Relaxed surfaces of Hg5Se4S (R3m)

Miller indices refer to the conventional cell with roughly a = 4.4 Å, c = 53.8 Å. A slab's termination, or an adsorbate's site, needn't be the most stable one. Unless it was free, the lattice is the bulk crystal's, which may come from another functional.

A (11-20) slab with Hg4S4 beyond the crystal's formula (54 Hg, 14 S and 40 Se atoms), relaxed in r2SCAN+rVV10:
108
Lattice="7.4596 0 0 -2.4865 35.2296 0 0 0 31.3673" pbc="T T F"
S 0.243 0.422 8.905
Hg -0.394 34.217 9.061
S 1.443 32.762 9.204
Hg 3.343 34.18 9.154
Se 0.174 29.104 11.046
Se 2.534 4.35 11.094
Se 0.07 7.934 11.105
Se 5.061 11.477 11.103
Se 2.581 15.115 11.143
Se 5.086 21.96 11.126
Se 2.65 25.499 11.106
Se -2.254 32.653 11.269
S 0.192 18.477 11.398
S 5.101 0.923 11.459
Hg 0.219 31.62 11.679
Hg 2.389 27.968 11.842
Hg 4.759 3.364 11.926
Hg 2.3 6.826 11.871
Hg -0.153 10.403 11.889
Hg 4.781 13.941 11.871
Hg -0.165 20.883 11.912
Hg 4.9 24.433 11.911
Hg 4.931 35.214 11.927
Hg 2.405 17.541 12.082
Hg 3.938 10.66 13.323
Hg 1.438 14.265 13.341
Hg 1.514 24.74 13.347
Hg -0.974 28.38 13.273
Hg 1.483 3.529 13.362
Hg 6.447 7.144 13.361
Hg 3.993 21.183 13.389
Hg 4.017 31.838 13.443
Hg 3.887 0.142 13.52
Se 3.905 7.985 13.547
Hg -1.025 17.759 13.488
Se -0.987 25.665 13.548
Se 6.436 4.467 13.563
Se 1.433 11.582 13.56
Se 6.37 15.084 13.586
Se 1.478 22.062 13.554
Se 3.948 29.156 13.555
Se 1.503 32.72 13.633
S 1.454 0.981 13.655
S 3.994 18.603 13.662
Hg 0.058 0.136 15.684
S 5.115 0.959 15.684
Hg 5.115 3.523 15.684
Se 2.603 4.389 15.684
Hg 2.6 7.049 15.684
Se 0.104 7.968 15.684
Hg 0.117 10.639 15.684
Se 5.045 11.441 15.684
Hg 5.043 14.088 15.684
Se 2.569 15.062 15.684
Hg 2.629 17.728 15.684
S 0.185 18.526 15.684
Hg 0.205 21.086 15.684
Se 5.163 22.01 15.684
Hg 5.212 24.674 15.684
Se 2.669 25.496 15.684
Hg 2.69 28.138 15.684
Se 0.149 29.006 15.684
Hg 0.179 31.617 15.684
Se -2.26 32.704 15.684
S 1.454 0.981 17.712
S 3.994 18.603 17.705
Se 1.503 32.72 17.735
Hg 3.887 0.142 17.847
Se 6.436 4.467 17.804
Se 3.905 7.985 17.821
Se 1.433 11.582 17.808
Se 6.37 15.084 17.782
Se 1.478 22.062 17.813
Se -0.987 25.665 17.819
Se 3.948 29.156 17.812
Hg -1.025 17.759 17.879
Hg 4.017 31.838 17.925
Hg 1.483 3.529 18.005
Hg 6.447 7.144 18.006
Hg 3.938 10.66 18.044
Hg 1.438 14.265 18.026
Hg 3.993 21.183 17.978
Hg 1.514 24.74 18.021
Hg -0.974 28.38 18.094
Hg 2.405 17.541 19.285
Hg 4.759 3.364 19.442
Hg 4.931 35.214 19.44
Hg 2.3 6.826 19.497
Hg -0.153 10.403 19.478
Hg 4.781 13.941 19.496
Hg -0.165 20.883 19.456
Hg 4.9 24.433 19.456
Hg 2.389 27.968 19.525
Hg 0.219 31.62 19.689
S 5.101 0.923 19.908
S 0.192 18.477 19.97
Se -2.254 32.653 20.098
Se 2.581 15.115 20.224
Se 5.086 21.96 20.242
Se 2.534 4.35 20.274
Se 0.07 7.934 20.262
Se 5.061 11.477 20.264
Se 2.65 25.499 20.262
Se 0.174 29.104 20.321
S 1.443 32.762 22.163
Hg 3.343 34.18 22.213
Hg -0.394 34.217 22.307
S 0.243 0.422 22.462

A (11-20) slab with Hg6S4 beyond the crystal's formula (56 Hg, 14 S and 40 Se atoms), relaxed in r2SCAN+rVV10:
110
Lattice="7.4596 0 0 -2.4865 35.2296 0 0 0 31.3673" pbc="T T F"
S 2.485 34.182 7.819
Hg 6.836 0.008 8.738
Hg 3.215 0.024 8.931
S 1.256 1.131 9.661
Hg 6.946 4.219 9.851
Se 2.589 4.316 11.096
Se 0.082 7.792 11.105
Se 5.025 11.383 11.1
Se 2.546 14.996 11.145
Se 5.026 21.854 11.122
Se 2.556 25.437 11.113
Se 0.069 28.95 11.106
Se 5.02 32.586 11.148
S 5.209 0.764 11.425
S 0.14 18.398 11.398
Hg 4.862 3.219 11.71
Hg 2.353 6.796 11.903
Hg -0.208 10.264 11.866
Hg 4.762 13.848 11.878
Hg -0.213 20.804 11.923
Hg 4.787 24.327 11.888
Hg 2.332 27.901 11.902
Hg -0.214 31.403 11.852
Hg -2.259 35.034 11.962
Hg 2.339 17.42 12.069
Hg 1.457 3.498 13.312
Hg 3.912 10.585 13.337
Hg 1.41 14.123 13.341
Hg 6.472 6.951 13.36
Hg 3.924 21.055 13.372
Hg 1.444 24.661 13.359
Hg -1.07 28.2 13.351
Hg 3.849 31.83 13.38
Hg 3.907 0.135 13.469
Se 1.387 11.449 13.547
Hg -1.082 17.67 13.48
Se 1.329 32.655 13.543
Se 6.388 4.313 13.585
Se 3.96 7.914 13.575
Se 6.351 14.994 13.581
Se 1.426 21.981 13.565
Se -1.086 25.517 13.559
Se 3.888 29.125 13.564
S 1.482 0.951 13.738
S 3.928 18.486 13.659
S 5.104 0.828 15.684
Hg 5.025 3.39 15.684
Se 2.561 4.309 15.684
Hg 2.613 6.959 15.684
Se 0.108 7.847 15.684
Hg 0.08 10.506 15.684
Se 5.027 11.374 15.684
Hg 5.019 14.024 15.684
Se 2.528 14.949 15.684
Hg 2.56 17.614 15.684
S 0.125 18.432 15.684
Hg 0.142 20.989 15.684
Se 5.084 21.875 15.684
Hg 5.089 24.523 15.684
Se 2.587 25.456 15.684
Hg 2.615 28.11 15.684
Se 0.082 28.976 15.684
Hg 0.121 31.62 15.684
Se 5.059 32.577 15.684
Hg -2.446 35.224 15.684
S 1.482 0.951 17.63
S 3.928 18.486 17.708
Se 6.388 4.313 17.782
Se 3.96 7.914 17.792
Se 1.387 11.449 17.82
Se 6.351 14.994 17.786
Se 1.426 21.981 17.802
Se -1.086 25.517 17.808
Se 3.888 29.125 17.803
Se 1.329 32.655 17.824
Hg 3.907 0.135 17.899
Hg -1.082 17.67 17.888
Hg 6.472 6.951 18.007
Hg 3.912 10.585 18.031
Hg 1.41 14.123 18.026
Hg 3.924 21.055 17.996
Hg 1.444 24.661 18.008
Hg -1.07 28.2 18.016
Hg 3.849 31.83 17.987
Hg 1.457 3.498 18.055
Hg 2.339 17.42 19.298
Hg -0.213 20.804 19.444
Hg -2.259 35.034 19.406
Hg 2.353 6.796 19.464
Hg -0.208 10.264 19.501
Hg 4.762 13.848 19.489
Hg 4.787 24.327 19.48
Hg 2.332 27.901 19.466
Hg -0.214 31.403 19.515
Hg 4.862 3.219 19.658
S 5.209 0.764 19.942
S 0.14 18.398 19.97
Se 2.546 14.996 20.222
Se 5.026 21.854 20.245
Se 5.02 32.586 20.22
Se 2.589 4.316 20.272
Se 0.082 7.792 20.263
Se 5.025 11.383 20.268
Se 2.556 25.437 20.254
Se 0.069 28.95 20.261
Hg 6.946 4.219 21.516
S 1.256 1.131 21.707
Hg 3.215 0.024 22.437
Hg 6.836 0.008 22.63
S 2.485 34.182 23.548

A (11-20) slab with Hg2 beyond the crystal's formula (52 Hg, 10 S and 40 Se atoms), relaxed in r2SCAN+rVV10:
102
Lattice="7.4596 0 0 -2.4865 35.2296 0 0 0 27.0605" pbc="T T F"
Hg 5.74 0.942 7.926
Se 6.256 4.22 8.976
Se 3.768 7.797 8.955
Se 1.282 11.349 8.951
Se 6.248 14.976 8.989
Se 1.272 21.828 8.966
Se -1.199 25.4 8.957
Se 3.775 28.953 8.955
Se 1.277 32.558 8.974
S 1.391 0.764 9.238
S 3.846 18.364 9.245
Hg 5.998 6.705 9.738
Hg 3.526 10.268 9.731
Hg 0.995 13.813 9.718
Hg 1.037 24.304 9.734
Hg -1.44 27.866 9.733
Hg 3.496 31.418 9.714
Hg 1.025 3.172 9.765
Hg 3.488 20.77 9.764
Hg 1.184 35.039 9.772
Hg 6.051 17.402 9.917
Hg 5.167 3.357 11.218
Hg 2.682 7.001 11.209
Hg 0.167 10.531 11.177
Hg 5.111 14.125 11.192
Hg 0.177 21.033 11.22
Hg 5.16 24.619 11.207
Hg 2.642 28.164 11.183
Hg 0.143 31.754 11.188
Hg 0.138 0.045 11.309
Hg 2.63 17.633 11.331
Se 2.673 4.326 11.409
Se 0.149 7.86 11.409
Se 5.116 11.445 11.404
Se 2.585 14.958 11.429
Se 5.132 21.942 11.408
Se 2.631 25.485 11.403
Se 0.133 29.065 11.406
Se 5.077 32.593 11.414
S 0.183 18.462 11.504
S 5.143 0.818 11.552
S 1.323 0.807 13.53
Hg 1.36 3.374 13.53
Se 6.305 4.24 13.53
Hg 6.295 6.888 13.53
Se 3.805 7.827 13.53
Hg 3.806 10.495 13.53
Se 1.278 11.32 13.53
Hg 1.26 13.968 13.53
Se 6.242 14.933 13.53
Hg -1.185 17.601 13.53
S 3.836 18.404 13.53
Hg 3.842 20.965 13.53
Se 1.332 21.858 13.53
Hg 1.334 24.513 13.53
Se -1.169 25.429 13.53
Hg -1.164 28.091 13.53
Se 3.772 28.944 13.53
Hg 3.788 31.593 13.53
Se 1.282 32.519 13.53
Hg 1.224 35.17 13.53
S 5.143 0.818 15.508
Se 2.585 14.958 15.631
S 0.183 18.462 15.557
Se 5.077 32.593 15.646
Se 2.673 4.326 15.652
Se 0.149 7.86 15.652
Se 5.116 11.445 15.656
Hg 2.63 17.633 15.729
Se 5.132 21.942 15.652
Se 2.631 25.485 15.657
Se 0.133 29.065 15.654
Hg 0.138 0.045 15.752
Hg 5.167 3.357 15.842
Hg 0.177 21.033 15.84
Hg 2.682 7.001 15.851
Hg 0.167 10.531 15.883
Hg 5.111 14.125 15.868
Hg 5.16 24.619 15.853
Hg 2.642 28.164 15.878
Hg 0.143 31.754 15.872
Hg 6.051 17.402 17.143
Hg 1.025 3.172 17.295
Hg 5.998 6.705 17.322
Hg 3.526 10.268 17.33
Hg 0.995 13.813 17.342
Hg 3.488 20.77 17.297
Hg 1.037 24.304 17.327
Hg -1.44 27.866 17.327
Hg 3.496 31.418 17.346
Hg 1.184 35.039 17.289
S 1.391 0.764 17.823
S 3.846 18.364 17.816
Se 6.256 4.22 18.084
Se 3.768 7.797 18.106
Se 1.282 11.349 18.109
Se 6.248 14.976 18.071
Se 1.272 21.828 18.094
Se -1.199 25.4 18.104
Se 3.775 28.953 18.106
Se 1.277 32.558 18.086
Hg 5.74 0.942 19.135

A (11-20) slab with Hg4 beyond the crystal's formula (54 Hg, 10 S and 40 Se atoms), relaxed in r2SCAN+rVV10:
104
Lattice="7.4596 0 0 -2.4865 35.2296 0 0 0 27.0605" pbc="T T F"
Hg -2.256 33.357 7.794
Hg 5.815 0.799 7.88
Se 3.778 29.098 8.918
Se 6.193 4.307 8.961
Se 3.712 7.909 8.961
Se 1.239 11.466 8.959
Se 6.225 15.11 8.995
Se 1.26 21.957 8.972
Se -1.212 25.533 8.959
Se 1.192 32.673 8.956
S 1.401 0.924 9.271
S 3.834 18.498 9.251
Hg 3.524 31.613 9.543
Hg 5.936 6.791 9.725
Hg 3.483 10.381 9.737
Hg 0.965 13.931 9.725
Hg 1.026 24.433 9.734
Hg -1.443 28.004 9.72
Hg 0.973 3.342 9.789
Hg 3.48 20.907 9.772
Hg 1.186 35.142 9.77
Hg 6.04 17.537 9.924
Hg 2.638 28.335 11.139
Hg 5.118 3.458 11.218
Hg 2.634 7.128 11.227
Hg 0.112 10.635 11.175
Hg 5.078 14.259 11.19
Hg 0.168 21.178 11.235
Hg 5.138 24.769 11.213
Hg 0.037 31.9 11.17
Hg 0.147 0.103 11.306
Hg 2.615 17.764 11.333
Se 2.638 4.452 11.432
Se 0.088 7.962 11.394
Se 5.071 11.573 11.401
Se 2.552 15.087 11.433
Se 5.121 22.086 11.411
Se 2.612 25.642 11.39
Se 0.121 29.21 11.396
S 5.14 0.925 11.54
S 0.171 18.601 11.507
Se 4.972 32.682 11.471
Hg 3.709 0.092 13.53
S 1.303 0.918 13.53
Hg 1.292 3.471 13.53
Se 6.25 4.36 13.53
Hg 6.245 7.013 13.53
Se 3.76 7.971 13.53
Hg 3.752 10.648 13.53
Se 1.22 11.438 13.53
Hg 1.223 14.088 13.53
Se 6.209 15.063 13.53
Hg -1.195 17.732 13.53
S 3.823 18.536 13.53
Hg 3.837 21.097 13.53
Se 1.331 22.014 13.53
Hg 1.339 24.677 13.53
Se -1.176 25.571 13.53
Hg -1.152 28.235 13.53
Se 3.752 29.021 13.53
Hg 3.596 31.64 13.53
Se 1.168 32.663 13.53
S 5.14 0.925 15.521
Se 2.638 4.452 15.629
Se 2.552 15.087 15.627
S 0.171 18.601 15.553
Se 5.121 22.086 15.65
Se 4.972 32.682 15.589
Se 0.088 7.962 15.666
Se 5.071 11.573 15.659
Hg 2.615 17.764 15.727
Se 2.612 25.642 15.671
Se 0.121 29.21 15.664
Hg 0.147 0.103 15.754
Hg 5.118 3.458 15.842
Hg 2.634 7.128 15.834
Hg 0.168 21.178 15.826
Hg 5.138 24.769 15.847
Hg 0.112 10.635 15.886
Hg 5.078 14.259 15.87
Hg 2.638 28.335 15.922
Hg 0.037 31.9 15.891
Hg 6.04 17.537 17.136
Hg 0.973 3.342 17.272
Hg 5.936 6.791 17.335
Hg 3.483 10.381 17.323
Hg 0.965 13.931 17.335
Hg 3.48 20.907 17.289
Hg 1.026 24.433 17.326
Hg -1.443 28.004 17.34
Hg 1.186 35.142 17.29
Hg 3.524 31.613 17.518
S 1.401 0.924 17.789
S 3.834 18.498 17.81
Se 6.193 4.307 18.1
Se 3.712 7.909 18.1
Se 1.239 11.466 18.102
Se 6.225 15.11 18.066
Se 1.26 21.957 18.089
Se -1.212 25.533 18.102
Se 3.778 29.098 18.143
Se 1.192 32.673 18.105
Hg 5.815 0.799 19.181
Hg -2.256 33.357 19.266

A (11-20) slab with Hg2 beyond the crystal's formula (27 Hg, 5 S and 20 Se atoms), relaxed in r2SCAN+rVV10:
52
Lattice="7.4596 0 0 2.4865 17.6148 0 0 0 27.0605" pbc="T T F"
Hg 5.754 0.933 7.917
Se 6.286 4.202 8.978
Se 3.796 7.772 8.955
Se 8.773 11.325 8.954
Se 6.281 14.923 8.972
S 1.415 0.747 9.236
Hg 6.029 6.686 9.741
Hg 3.557 10.241 9.732
Hg 8.502 13.791 9.719
Hg 1.056 3.157 9.769
Hg 6.179 17.406 9.766
Hg 5.197 3.339 11.22
Hg 2.705 6.988 11.211
Hg 7.651 10.527 11.185
Hg 5.15 14.12 11.187
Hg 0.157 0.031 11.304
Se 2.703 4.309 11.411
Se 7.636 7.85 11.411
Se 5.139 11.43 11.402
Se 2.625 14.962 11.415
S 5.164 0.798 11.551
S 1.344 0.785 13.53
Hg 1.393 3.35 13.53
Se 6.337 4.221 13.53
Hg 6.327 6.868 13.53
Se 3.835 7.806 13.53
Hg 3.842 10.473 13.53
Se 8.776 11.317 13.53
Hg 8.789 13.968 13.53
Se 6.283 14.886 13.53
Hg 6.218 17.54 13.53
S 5.164 0.798 15.51
Se 2.703 4.309 15.65
Se 7.636 7.85 15.649
Se 2.625 14.962 15.645
Se 5.139 11.43 15.658
Hg 0.157 0.031 15.756
Hg 5.197 3.339 15.84
Hg 2.705 6.988 15.849
Hg 7.651 10.527 15.875
Hg 5.15 14.12 15.874
Hg 1.056 3.157 17.292
Hg 6.029 6.686 17.319
Hg 3.557 10.241 17.328
Hg 8.502 13.791 17.342
Hg 6.179 17.406 17.294
S 1.415 0.747 17.824
Se 6.286 4.202 18.082
Se 3.796 7.772 18.105
Se 8.773 11.325 18.107
Se 6.281 14.923 18.089
Hg 5.754 0.933 19.144

A (11-20) slab with Hg4 beyond the crystal's formula (29 Hg, 5 S and 20 Se atoms), relaxed in r2SCAN+rVV10:
54
Lattice="7.4596 0 0 2.4865 17.6148 0 0 0 27.0605" pbc="T T F"
Hg 2.671 15.835 7.798
Hg 5.793 0.903 7.89
Se 8.714 11.559 8.926
Se 6.186 4.392 8.967
Se 3.705 7.991 8.958
Se 6.143 15.143 8.96
S 1.378 1.01 9.278
Hg 8.469 14.077 9.55
Hg 5.934 6.877 9.73
Hg 3.494 10.464 9.726
Hg 3.649 0 9.772
Hg 0.969 3.433 9.799
Hg 7.572 10.776 11.139
Hg 5.111 3.557 11.231
Hg 2.611 7.237 11.228
Hg 4.984 14.375 11.17
Hg 0.121 0.192 11.314
Se 2.63 4.552 11.434
Se 7.535 8.082 11.383
Se 5.062 11.676 11.391
S 5.118 1.016 11.541
Se 2.459 15.151 11.475
Hg 3.698 0.168 13.53
S 1.291 1.001 13.53
Hg 1.296 3.555 13.53
Se 6.255 4.461 13.53
Hg 6.267 7.119 13.53
Se 3.763 8.049 13.53
Hg 3.79 10.719 13.53
Se 8.686 11.474 13.53
Hg 8.55 14.094 13.53
Se 6.121 15.124 13.53
S 5.118 1.016 15.52
Se 2.63 4.552 15.627
Se 2.459 15.151 15.586
Hg 0.121 0.192 15.746
Se 7.535 8.082 15.677
Se 5.062 11.676 15.669
Hg 5.111 3.557 15.829
Hg 2.611 7.237 15.833
Hg 7.572 10.776 15.921
Hg 4.984 14.375 15.89
Hg 3.649 0 17.288
Hg 0.969 3.433 17.262
Hg 5.934 6.877 17.33
Hg 3.494 10.464 17.334
Hg 8.469 14.077 17.51
S 1.378 1.01 17.782
Se 6.186 4.392 18.093
Se 3.705 7.991 18.102
Se 8.714 11.559 18.134
Se 6.143 15.143 18.101
Hg 5.793 0.903 19.17
Hg 2.671 15.835 19.262

A (11-20) slab with Hg10 beyond the crystal's formula (60 Hg, 10 S and 40 Se atoms), relaxed in r2SCAN+rVV10:
110
Lattice="7.4596 0 0 -2.4865 35.2296 0 0 0 31.3673" pbc="T T F"
Hg 4.14 1.034 8.122
Hg 4.284 34.636 8.403
Hg 1.448 33.444 9.818
Hg 1.772 0.996 9.902
Hg -0.728 15.483 10.003
Se 2.486 4.261 11.113
Se 0.022 7.868 11.112
Se 5.036 11.449 11.078
Se 2.528 15.072 11.133
Se 4.996 21.917 11.128
Se 2.549 25.483 11.113
Se 0.1 29.097 11.065
Se 4.983 32.63 11.13
S 5.136 0.864 11.45
S 0.121 18.435 11.417
Hg 4.839 13.971 11.729
Hg -0.105 31.635 11.674
Hg 4.726 3.287 11.931
Hg 2.25 6.751 11.879
Hg -0.194 10.343 11.874
Hg -0.256 20.851 11.929
Hg 4.792 24.396 11.901
Hg 2.315 27.957 11.862
Hg 4.963 35.134 11.906
Hg 2.347 17.495 12.081
Hg 3.897 10.629 13.274
Hg 1.33 14.233 13.301
Hg -1.046 28.326 13.276
Hg 3.862 31.836 13.346
Hg 1.427 3.414 13.387
Hg 6.397 7.098 13.381
Hg 3.915 21.134 13.4
Hg 1.431 24.708 13.36
Hg 3.899 0.071 13.509
Se 3.855 7.942 13.535
Se 1.391 11.545 13.539
Hg -1.08 17.648 13.508
Se -1.08 25.617 13.54
Se 6.399 4.415 13.561
Se 1.402 22.024 13.559
Se 3.885 29.145 13.553
Se 1.334 32.647 13.622
S 1.443 0.886 13.712
Se 6.271 15 13.678
S 3.94 18.553 13.656
Hg 0.003 0.029 15.684
S 5.084 0.91 15.684
Hg 5.074 3.477 15.684
Se 2.561 4.341 15.684
Hg 2.57 7.001 15.684
Se 0.074 7.933 15.684
Hg 0.107 10.614 15.684
Se 4.994 11.312 15.684
Hg 4.824 13.92 15.684
Se 2.445 15.018 15.684
Hg 2.586 17.68 15.684
S 0.131 18.482 15.684
Hg 0.124 21.034 15.684
Se 5.087 21.978 15.684
Hg 5.117 24.649 15.684
Se 2.584 25.492 15.684
Hg 2.62 28.149 15.684
Se 0.07 28.968 15.684
Hg -0.019 31.586 15.684
Se 4.996 32.607 15.684
S 1.443 0.886 17.655
Se 6.271 15 17.689
S 3.94 18.553 17.711
Se 1.334 32.647 17.746
Se 6.399 4.415 17.807
Se 3.855 7.942 17.832
Se 1.391 11.545 17.828
Se 1.402 22.024 17.809
Se -1.08 25.617 17.827
Se 3.885 29.145 17.814
Hg 3.899 0.071 17.858
Hg -1.08 17.648 17.859
Hg 1.427 3.414 17.981
Hg 6.397 7.098 17.986
Hg 3.915 21.134 17.968
Hg 1.431 24.708 18.007
Hg 3.862 31.836 18.021
Hg 3.897 10.629 18.094
Hg 1.33 14.233 18.067
Hg -1.046 28.326 18.091
Hg 2.347 17.495 19.286
Hg 4.726 3.287 19.436
Hg -0.256 20.851 19.439
Hg 2.25 6.751 19.488
Hg -0.194 10.343 19.493
Hg 4.792 24.396 19.466
Hg 2.315 27.957 19.506
Hg 4.963 35.134 19.461
Hg 4.839 13.971 19.638
Hg -0.105 31.635 19.693
S 5.136 0.864 19.917
S 0.121 18.435 19.95
Se 2.528 15.072 20.235
Se 4.996 21.917 20.239
Se 4.983 32.63 20.237
Se 2.486 4.261 20.255
Se 0.022 7.868 20.256
Se 5.036 11.449 20.29
Se 2.549 25.483 20.254
Se 0.1 29.097 20.303
Hg -0.728 15.483 21.364
Hg 1.772 0.996 21.465
Hg 1.448 33.444 21.549
Hg 4.284 34.636 22.965
Hg 4.14 1.034 23.246
